Relaxed structures: R-3m YOF(0001) on C2/c LaNbO4(110)

5 cells of YOF(0001) on 2 of LaNbO4(110), with [10-10] along [1-10]; the film is strained by +4.7% and +1.8% in the plane and −2.7% along its normal. The learned potential PET-MAD placed the film on the substrate, for up to three pairs of terminations. DFT then relaxed up to 6 Å on each side of the interface, with the rest of the substrate held and the rest of the film rigid, and the same atoms of each slab alone.

The interface (30 F, 16 La, 16 Nb, 94 O and 30 Y atoms), relaxed in r2SCAN+rVV10:
186
Lattice="-2.3922 6.3679 0 -7.9931 -6.3679 0 0 0 51.2" pbc="T T F"
O -6.282 0.055 6.868
O -1.09 0.055 6.868
La -7.844 -1.843 7.192
La -2.652 -1.843 7.192
O -7.003 -4.028 7.504
O -4.203 2.34 7.504
O -4.345 -3.375 7.795
O -1.544 2.993 7.795
Nb -8.115 -5.416 8.131
Nb -5.315 0.952 8.131
O -9.17 -0.371 8.447
O -3.977 -0.371 8.447
O -6.664 -1.847 9.101
O -3.864 4.521 9.101
Nb -5.448 -3.285 9.315
Nb -2.648 3.083 9.315
O -6.377 1.132 9.719
O -1.185 1.132 9.719
O -6.517 -4.54 10.268
O -3.716 1.827 10.268
O -4.268 -2.556 10.544
O -1.468 3.812 10.544
La -8.078 -0.455 10.667
La -2.885 -0.455 10.667
La -8.27 -4.162 11.944
La -5.47 2.206 11.944
O -6.851 -2.099 12.021
O -4.051 4.269 12.021
O -9.732 -0.103 12.451
O -4.54 -0.103 12.451
O -7.136 0.564 12.774
O -1.943 0.564 12.774
Nb -5.674 -1.409 13.275
Nb -2.874 4.959 13.275
O -4.497 -2.82 13.513
O -1.697 3.548 13.513
O -7.055 -4.227 14.07
O -4.255 2.141 14.07
Nb -8.27 0.73 14.308
Nb -3.078 0.73 14.308
O -6.809 -1.243 14.809
O -1.616 -1.243 14.809
O -9.405 -0.576 15.132
O -4.212 -0.576 15.132
La -8.475 -2.885 15.639
O -7.094 1.42 15.562
O -1.901 1.42 15.562
La -5.674 3.483 15.639
La -5.878 -0.205 16.934
La -0.686 -0.205 16.934
O -7.259 -4.51 17.011
O -4.459 1.858 17.011
O -4.948 -2.515 17.441
O -2.147 3.853 17.441
O -7.544 -1.848 17.763
O -2.352 -1.847 17.763
Nb -6.082 -3.82 18.264
Nb -3.282 2.548 18.264
O -7.298 1.137 18.503
O -2.105 1.137 18.503
O -9.856 -0.271 19.059
O -4.663 -0.271 19.059
Nb -8.679 -1.682 19.298
Nb -3.486 -1.682 19.298
O -7.217 -3.654 19.799
O -4.417 2.714 19.799
O -4.621 -2.987 20.121
O -1.82 3.381 20.121
O -7.502 -0.992 20.551
O -2.309 -0.992 20.551
La -6.087 1.071 20.648
La -0.893 1.081 20.64
La -6.264 -2.614 21.93
La -3.5 3.716 21.887
O -4.923 -0.572 22.034
O -10.156 -0.508 22.136
O -2.72 1.391 22.213
O -7.901 1.451 22.287
O -8.035 -4.106 22.879
O -5.232 2.165 22.861
Nb -3.699 0.152 23.247
Nb -8.925 0.25 23.302
O -2.564 -1.343 23.478
O -7.778 -1.231 23.513
O -2.411 3.569 24.072
O -5.059 -2.741 24.232
Nb -6.146 2.257 24.538
Nb -1.064 2.294 24.488
O -4.901 0.332 24.702
O -7.689 -5.849 24.79
O -2.242 0.886 24.901
O -7.425 0.976 25.136
La -3.625 5.089 25.329
La -6.503 -1.248 25.406
O -8.365 -3.05 25.91
O -5.044 2.921 25.883
F -5.997 -2.913 27.197
F -2.844 -1.193 27.203
F -9.651 -0.507 27.329
F -5.777 0.573 27.407
F -2.223 2.03 27.527
Y -8.826 -2.617 28.226
Y -8.055 1.238 28.242
Y -4.418 2.39 28.232
Y -4.927 -1.331 28.488
Y -1.386 0.071 28.486
O -7.825 -4.636 28.827
O -7.304 -0.973 28.762
O -3.104 4.228 28.79
O -6.525 2.913 28.872
O -3.607 0.404 29.022
O -8.795 -2.612 30.519
O -8.049 1.194 30.475
O -5.076 -1.365 30.624
O -1.33 -0.002 30.622
O -4.403 2.49 30.609
Y -7.337 -0.928 31.026
Y -7.873 -4.674 31.075
Y -6.588 2.877 31.089
Y -2.989 4.177 31.058
Y -3.623 0.419 31.171
F -6.517 -3.056 32.071
F -2.814 -1.738 32.081
F -9.491 -0.469 32.073
F -5.874 0.781 32.085
F -2.172 2.08 32.107
F -7.955 -4.745 33.457
F -7.313 -0.925 33.457
F -3.638 0.349 33.457
F -6.672 2.896 33.457
F -2.996 4.17 33.457
Y -6.518 -3.048 34.452
Y -2.842 -1.774 34.452
Y -9.552 -0.501 34.452
Y -5.876 0.773 34.452
Y -2.2 2.046 34.452
O -8.746 -2.616 34.968
O -5.07 -1.343 34.968
O -1.395 -0.069 34.968
O -8.104 1.204 34.968
O -4.428 2.478 34.968
O -6.519 -3.049 36.685
O -2.844 -1.776 36.685
O -9.553 -0.502 36.685
O -5.877 0.771 36.685
O -2.202 2.045 36.685
Y -8.749 -2.619 37.2
Y -5.073 -1.345 37.2
Y -1.398 -0.072 37.2
Y -8.107 1.202 37.2
Y -4.432 2.475 37.2
F -7.952 -4.741 38.196
F -7.31 -0.92 38.196
F -3.635 0.353 38.196
F -6.669 2.9 38.196
F -2.993 4.174 38.196
F -8.752 -2.623 39.563
F -5.077 -1.349 39.563
F -1.401 -0.076 39.563
F -8.111 1.198 39.563
F -4.435 2.472 39.563
Y -7.968 -4.756 40.572
Y -7.326 -0.936 40.572
Y -3.651 0.338 40.572
Y -6.684 2.885 40.572
Y -3.009 4.159 40.572
O -6.52 -3.048 41.097
O -2.845 -1.775 41.097
O -9.554 -0.501 41.097
O -5.878 0.773 41.097
O -2.203 2.046 41.097
O -7.983 -4.764 42.775
O -7.341 -0.943 42.775
O -3.665 0.33 42.775
O -6.699 2.877 42.775
O -3.024 4.151 42.775
Y -6.529 -3.055 43.306
Y -2.853 -1.781 43.306
Y -9.562 -0.507 43.306
Y -5.887 0.766 43.306
Y -2.211 2.04 43.306
F -8.794 -2.652 44.302
F -5.119 -1.379 44.302
F -1.443 -0.105 44.302
F -8.153 1.169 44.302
F -4.477 2.442 44.302

The strained slab of R-3m YOF(0001) alone (30 F, 30 O and 30 Y atoms), relaxed in r2SCAN+rVV10:
90
Lattice="-2.3922 6.3679 0 -7.9931 -6.3679 0 0 0 30.24" pbc="T T F"
F -6.462 -3.003 6.659
F -2.788 -1.729 6.66
F -9.494 -0.458 6.66
F -5.821 0.818 6.66
F -2.146 2.091 6.661
Y -8.73 -2.598 7.655
Y -5.054 -1.326 7.655
Y -1.379 -0.051 7.655
Y -8.088 1.222 7.655
Y -4.412 2.495 7.655
O -7.917 -4.711 8.18
O -7.275 -0.89 8.18
O -3.599 0.384 8.181
O -6.633 2.931 8.181
O -2.958 4.205 8.18
O -8.738 -2.606 9.859
O -5.061 -1.333 9.86
O -1.386 -0.059 9.859
O -8.095 1.214 9.859
O -4.42 2.488 9.859
Y -7.93 -4.721 10.383
Y -7.288 -0.9 10.383
Y -3.613 0.374 10.384
Y -6.647 2.921 10.383
Y -2.971 4.194 10.383
F -6.503 -3.031 11.382
F -2.827 -1.757 11.382
F -9.537 -0.483 11.382
F -5.861 0.79 11.382
F -2.185 2.064 11.382
F -7.963 -4.747 12.759
F -7.321 -0.926 12.759
F -3.646 0.347 12.759
F -6.679 2.894 12.759
F -3.004 4.168 12.759
Y -6.526 -3.05 13.754
Y -2.85 -1.776 13.754
Y -9.56 -0.502 13.754
Y -5.884 0.771 13.754
Y -2.208 2.045 13.754
O -8.754 -2.618 14.27
O -5.078 -1.345 14.27
O -1.402 -0.071 14.27
O -8.112 1.203 14.27
O -4.436 2.476 14.27
O -6.527 -3.051 15.987
O -2.852 -1.777 15.987
O -9.561 -0.504 15.987
O -5.885 0.77 15.987
O -2.21 2.043 15.987
Y -8.757 -2.621 16.502
Y -5.081 -1.347 16.502
Y -1.406 -0.073 16.502
Y -8.115 1.2 16.502
Y -4.439 2.474 16.502
F -7.96 -4.743 17.498
F -7.318 -0.922 17.498
F -3.643 0.351 17.498
F -6.676 2.899 17.498
F -3.001 4.172 17.498
F -8.76 -2.624 18.865
F -5.085 -1.351 18.865
F -1.409 -0.077 18.865
F -8.119 1.196 18.865
F -4.443 2.47 18.865
Y -7.976 -4.758 19.874
Y -7.334 -0.937 19.874
Y -3.658 0.336 19.874
Y -6.692 2.883 19.874
Y -3.017 4.157 19.874
O -6.528 -3.05 20.399
O -2.852 -1.776 20.399
O -9.562 -0.503 20.399
O -5.886 0.771 20.399
O -2.211 2.044 20.399
O -7.991 -4.766 22.077
O -7.349 -0.945 22.077
O -3.673 0.328 22.077
O -6.707 2.876 22.077
O -3.031 4.149 22.077
Y -6.536 -3.056 22.608
Y -2.861 -1.783 22.608
Y -9.57 -0.509 22.608
Y -5.895 0.764 22.608
Y -2.219 2.038 22.608
F -8.802 -2.654 23.604
F -5.127 -1.38 23.604
F -1.451 -0.107 23.604
F -8.161 1.167 23.604
F -4.485 2.44 23.604
